Relaxed surfaces of BaPdF5 (C2/c)

Miller indices refer to the conventional cell with roughly a = 9.1 Å, b = 6.0 Å, c = 9.0 Å, beta = 113.5°. A slab's termination, or an adsorbate's site, needn't be the most stable one. Unless it was free, the lattice is the bulk crystal's, which may come from another functional.

A (11-2) slab (6 Ba, 30 F and 6 Pd atoms, net moment 2 μB), relaxed in r2SCAN with the first 14 atoms held:
42
Lattice="5.2775 0 0 -1.2244 11.1451 0 0 0 25.7312" pbc="T T F"
F 0.222 10.581 11.407
F 4.58 6.291 11.565
F -0.089 1.557 11.699
F 1.451 4.817 11.959
Pd 1.594 1.043 12.509
Ba 3.958 3.862 12.544
Pd 0.982 6.616 12.509
Ba 3.283 9.369 12.475
F 0.513 8.414 13.059
F 3.277 0.529 13.32
F 2.661 6.94 13.454
F 1.741 2.65 13.612
F -0.453 10.998 14.201
F 0.269 5.541 14.324
F 1.705 7.567 7.62
F 1.42 3.395 7.879
F 3.448 1.538 8.342
F 0.737 9.987 8.442
Pd 3.136 3.417 8.823
Pd 2.316 8.931 8.85
Ba 0.744 1.013 9.137
Ba 0.307 5.956 9.059
F 3.988 7.989 9.137
F 2.897 5.306 9.261
F 4.809 3.511 9.887
F 2.985 10.359 10.023
F 1.67 7.753 10.647
F 2.422 2.184 10.941
F 4.755 2.85 14.972
F 2.979 4.782 15.029
F 2.489 9.517 14.991
F -0.451 8.372 15.418
Pd 4.105 10.075 15.912
Pd 4.669 4.535 15.954
Ba 2.221 1.889 16.084
Ba 1.92 7.111 16.097
F 4.608 0.632 16.449
F 1.096 4.296 16.821
F 0.434 10.562 16.834
F 4.499 6.226 16.88
F 3.744 3.471 17.405
F 3.332 9.124 17.418
